Relaxed structures from a DFT study of a Ti vacancy in a stack of orthorhombic Hf0.5Zr0.5O2 between TiN(111) electrodes with 5.6 more O per nm²

They can include metastable forms and reference structures, such as a clean host or a free molecule. Learned potentials proposed many of the starting structures, and made any amorphous part.

A periodic cell (Hf36N60O162Ti79Zr36), relaxed in r2SCAN:
373
Lattice="15.1531 0 0 0 10.5307 0 -0.4786 1.3889 25.1728" pbc="T T T"
Ti 1.736 2.484 0.026
Ti 7.699 2.532 0.001
Ti 10.663 2.512 0.014
Ti 4.675 2.557 0.021
Ti 9.175 5.065 0.038
Ti 6.17 5.198 -0.001
Ti 12.301 5.222 0.044
Ti 1.694 7.763 0.046
Ti 4.657 7.82 0.015
Ti 7.743 7.798 0.005
Ti 10.739 7.83 0.022
Ti 9.172 10.326 0.029
Ti 3.168 10.367 0.044
Ti 3.203 5.128 0.072
N 12.255 3.446 1.04
N 1.684 0.759 1.127
N 4.685 0.78 1.116
N 7.688 0.765 1.118
N 10.723 0.771 1.102
N 13.768 0.845 1.067
N 0.171 3.441 1.087
N 6.199 3.427 1.116
N 1.648 6.022 1.125
N 7.707 6.039 1.129
N 10.753 6.006 1.077
N 4.689 6.062 1.144
N 13.782 6.071 1.136
N 0.132 8.704 1.078
N 6.204 8.689 1.103
N 12.274 8.735 1.083
N 3.191 3.398 1.169
N 9.215 3.375 1.179
N 9.227 8.634 1.162
N 3.178 8.654 1.167
Ti 0.153 1.65 2.258
Ti 9.201 1.642 2.283
Ti 3.163 1.653 2.306
Ti 6.197 1.659 2.303
Ti 1.657 4.288 2.293
Ti 4.704 4.285 2.33
Ti 7.702 4.264 2.328
Ti 0.118 6.936 2.295
Ti 3.193 6.932 2.332
Ti 6.197 6.922 2.303
Ti 9.236 6.924 2.301
Ti 12.291 6.984 2.285
Ti 7.719 9.534 2.325
Ti 1.663 9.564 2.295
Ti 4.691 9.552 2.318
Ti 10.73 9.559 2.283
Ti 13.775 9.604 2.271
Ti 12.292 1.738 2.354
Ti 10.774 4.248 2.369
Ti 13.737 4.296 2.368
N 1.649 2.543 3.536
N 10.689 2.499 3.502
N 13.837 2.523 3.485
N 0.129 5.183 3.539
N 12.265 5.258 3.49
N 1.643 7.809 3.54
N 10.756 7.811 3.54
N 13.777 7.832 3.525
N 0.138 10.454 3.532
N 12.266 10.463 3.515
N 4.691 2.527 3.566
N 7.712 2.517 3.567
N 9.229 5.149 3.557
N 3.173 5.174 3.56
N 6.203 5.153 3.571
N 4.696 7.799 3.573
N 7.72 7.784 3.571
N 3.175 10.439 3.558
N 6.2 10.418 3.561
N 9.216 10.419 3.555
Ti 1.65 0.806 4.772
Ti 4.7 0.783 4.814
Ti 7.688 0.762 4.788
Ti 10.761 0.84 4.761
Ti 13.765 0.846 4.764
Ti 0.066 3.416 4.757
Ti 3.154 3.425 4.81
Ti 6.226 3.375 4.846
Ti 9.288 3.401 4.795
Ti 4.702 6.047 4.808
Ti 7.701 6.023 4.805
Ti 10.778 6.007 4.759
Ti 13.741 6.016 4.785
Ti 1.646 6.062 4.792
Ti 6.217 8.641 4.832
Ti 0.118 8.684 4.801
Ti 3.154 8.684 4.799
Ti 9.246 8.668 4.824
Ti 12.278 8.713 4.758
N 3.16 1.692 5.945
N 1.637 4.305 5.94
N 10.739 9.596 5.925
N 6.199 1.623 6.02
N 12.28 1.618 6.004
N 0.128 1.681 5.986
N 9.254 1.652 5.968
N 7.733 4.231 6.039
N 4.68 4.271 5.999
N 10.681 4.343 5.989
N 13.818 4.36 6.034
N 0.138 6.935 5.974
N 6.19 6.886 6.021
N 9.266 6.917 5.957
N 12.273 6.935 5.957
N 3.175 6.958 5.96
N 4.678 9.546 5.998
N 7.725 9.501 6.045
N 1.651 9.591 5.957
N 13.769 9.597 5.966
Ti 1.684 2.574 7.044
Ti 10.847 2.611 6.984
Ti 13.703 2.631 6.992
Ti 12.179 5.12 6.978
Ti 10.803 7.857 7.038
Ti 7.736 2.417 7.112
Ti 4.65 2.518 7.095
Ti 6.203 5.124 7.1
Ti 0.248 5.245 7.092
Ti 3.14 5.226 7.053
Ti 9.154 5.264 7.12
Ti 7.736 7.657 7.127
Ti 1.689 7.837 7.06
Ti 4.663 7.811 7.094
Ti 13.777 7.835 7.06
Ti 6.208 10.392 7.099
Ti 12.2 10.361 7.053
Ti 0.15 10.451 7.061
Ti 3.145 10.503 7.052
Ti 9.255 10.461 7.075
O 1.633 0.853 8.334
O 10.747 0.858 8.253
O 3.16 3.495 8.283
O 12.285 3.484 8.329
O 10.745 6.132 8.269
O 3.17 8.769 8.288
O 1.687 6.111 8.383
O 12.296 8.712 8.35
O 4.562 0.639 8.534
O 7.561 0.629 8.53
O 13.985 0.79 8.535
O 6.369 3.241 8.526
O 9.353 3.239 8.519
O -0.04 3.408 8.502
O 4.574 5.898 8.518
O 7.548 5.897 8.536
O 6.368 8.523 8.535
O 9.358 8.517 8.506
O -0.028 8.693 8.535
O 14.028 6.075 8.555
Hf 0.459 1.771 9.778
Hf 13.467 4.415 9.764
Hf 0.463 7.035 9.808
Hf 13.472 9.672 9.783
Hf 5.873 1.561 9.891
Hf 8.041 4.179 9.875
Hf 5.861 6.817 9.886
Hf 8.022 9.454 9.851
Hf 10.61 1.95 9.975
Hf 3.286 4.59 10.017
Hf 10.601 7.197 10.011
Hf 3.311 9.848 10.023
O 1.833 3.184 10.649
O 12.089 5.791 10.602
O 12.087 11.08 10.617
O 9.259 5.74 10.71
O 1.849 8.449 10.658
O 9.313 11.066 10.748
O 4.596 3.137 10.771
O 12.015 3.255 10.846
O 4.616 8.41 10.788
O 12.025 8.53 10.843
O 1.911 0.635 10.87
O 7.212 2.593 10.95
O 6.658 5.194 10.903
O 1.895 5.898 10.898
O 7.223 7.832 10.938
O 6.707 10.487 10.944
O 14.506 3.179 11.121
O 14.574 11.065 11.142
O 9.482 3.293 11.25
O 14.56 5.811 11.175
O 4.427 5.939 11.249
O 14.516 8.434 11.152
O 9.444 8.631 11.181
O 4.447 0.671 11.261
Zr 13.04 1.911 12.136
Zr 3.072 2.118 12.086
Zr 10.861 4.693 12.078
Zr 3.08 7.382 12.101
Zr 10.857 10.01 12.055
Zr 0.891 4.551 12.186
Zr 13.043 7.197 12.164
Zr 0.909 9.821 12.175
O 10.669 6.807 12.261
Zr 8.447 1.682 12.411
Zr 5.47 4.329 12.414
Zr 8.465 7.01 12.407
Zr 5.459 9.618 12.444
O 1.654 3.061 13.445
O 11.826 3.194 13.398
O 12.402 5.631 13.374
O 2.127 5.846 13.449
O 7.086 5.767 13.416
O 6.897 8.393 13.436
O 11.902 8.531 13.426
O 12.3 10.976 13.412
O 2.111 11.109 13.448
O 6.872 3.123 13.461
O 1.651 8.333 13.451
O 7.027 11.023 13.456
O 4.317 2.661 13.691
O 4.334 7.933 13.701
O 9.607 10.532 13.664
O 9.664 5.199 13.76
O 14.199 2.438 13.875
O -0.191 5.058 13.946
O 14.201 7.694 13.887
O -0.234 10.35 13.894
O 9.216 2.568 14.078
O 4.715 5.239 14.087
O 9.207 7.862 14.118
O 4.686 10.511 14.115
Hf 10.911 1.595 14.608
Hf 10.934 6.866 14.564
Hf 0.717 1.562 14.709
Hf 5.823 1.636 14.74
Hf 3.03 4.239 14.659
Hf 8.104 4.246 14.719
Hf 13.253 4.177 14.667
Hf 0.724 6.826 14.711
Hf 5.853 6.888 14.72
Hf 3.016 9.501 14.676
Hf 8.096 9.532 14.727
Hf 13.25 9.486 14.69
O 11.856 2.957 15.901
O 12.196 5.602 15.852
O 11.846 8.227 15.903
O 12.192 10.858 15.921
O 1.75 2.95 15.963
O 6.788 2.999 16.007
O 2.101 5.585 15.979
O 7.136 5.628 15.968
O 1.754 8.211 15.974
O 6.796 8.268 15.991
O 2.082 10.849 15.987
O 7.129 10.903 15.985
O 9.832 6.35 16.336
O 9.817 1.068 16.366
O 4.124 3.703 16.399
O 4.118 8.973 16.413
O 14.247 8.953 16.442
O -0.301 1.034 16.455
O 4.779 1.124 16.516
O 9.148 3.735 16.468
O 14.228 3.681 16.455
O -0.283 6.309 16.46
O 4.789 6.392 16.487
O 9.141 9.026 16.485
Zr 13.196 1.929 17.217
Zr 8.197 1.952 17.247
Zr 10.831 4.597 17.158
Zr 8.223 7.21 17.244
Zr 13.205 7.212 17.185
Zr 10.818 9.849 17.219
Zr 3.112 1.958 17.287
Zr 0.726 4.567 17.264
Zr 5.75 4.592 17.268
Zr 3.127 7.215 17.277
Zr 0.723 9.836 17.299
Zr 5.751 9.853 17.264
O 12.192 5.857 18.418
O 11.825 3.223 18.461
O 7.135 5.906 18.526
O 11.849 8.486 18.466
O 12.184 11.128 18.523
O 7.142 11.159 18.534
O 1.757 3.266 18.576
O 6.809 3.277 18.58
O 2.08 5.889 18.57
O 1.774 8.53 18.585
O 6.794 8.535 18.582
O 2.069 11.169 18.585
O 14.25 2.535 18.935
O 9.779 5.204 18.87
O 14.25 7.843 18.93
O 4.149 2.594 19.022
O 9.196 2.552 18.98
O -0.318 5.195 18.978
O 4.711 5.21 18.987
O 9.209 7.832 18.965
O 4.16 7.854 19.013
O -0.31 10.451 19.031
O 4.721 10.476 18.995
O 9.792 10.454 18.96
Hf 13.155 4.272 19.701
Hf 10.89 6.903 19.724
Hf 0.696 1.673 19.824
Hf 5.816 1.672 19.774
Hf 10.846 1.664 19.768
Hf 3.087 4.3 19.843
Hf 8.207 4.308 19.794
Hf 0.691 6.927 19.775
Hf 5.817 6.932 19.779
Hf 8.169 9.548 19.8
Hf 13.163 9.523 19.762
Hf 3.128 9.553 19.842
O 12.164 5.6 20.935
O 11.84 2.977 21.04
O 11.812 8.253 21.025
O 7.099 5.581 21.078
O 7.105 10.857 21.079
O 12.197 10.928 21.128
O 1.701 2.98 21.167
O 6.765 2.985 21.181
O 2.065 5.626 21.17
O 6.796 8.219 21.199
O 1.681 8.251 21.181
O 2.116 10.873 21.172
O 14.211 3.633 21.342
O 9.7 6.249 21.291
O 9.227 3.624 21.441
O -0.355 6.346 21.413
O 4.725 6.285 21.412
O 14.158 8.965 21.426
O 9.73 11.523 21.393
O 4.747 11.559 21.423
O 4.121 3.647 21.542
O 4.128 8.879 21.549
O 9.205 8.887 21.474
O -0.312 11.547 21.526
Zr 8.198 1.931 22.238
Zr 10.817 9.816 22.221
Zr 3.148 1.925 22.262
Zr 13.27 2.061 22.346
Zr 10.845 4.674 22.302
Zr 3.132 7.113 22.309
Zr 8.215 7.104 22.28
Zr 0.599 9.794 22.265
Zr 0.453 4.7 22.365
Zr 5.688 4.679 22.396
Zr 5.686 9.926 22.402
Zr 13.256 7.253 22.529
O 11.69 6.271 23.326
O 14.045 5.466 23.61
O 11.836 3.198 23.739
O 11.853 8.791 23.707
O -0.306 3.007 23.828
O 9.564 5.282 23.807
O 7.029 5.811 23.76
O -0.268 8.381 23.817
O 7.171 10.994 23.771
O 5.711 3.172 23.896
O 1.436 5.68 23.922
O 4.218 5.699 23.86
O 5.715 8.456 23.922
O 1.212 10.891 23.931
O 4.217 10.94 23.859
O 13.306 11.159 23.887
O 8.652 2.839 23.999
O 2.724 2.959 23.974
O 8.72 8.17 23.986
O 2.702 8.26 23.967
O 10.215 10.891 23.954
Ti 13.381 4.002 25.099
Ti -0.375 6.606 25.116
Ti 13.297 9.222 25.104
Ti -0.293 11.874 25.144
Ti 5.718 11.849 25.152
Ti 11.769 11.864 25.159
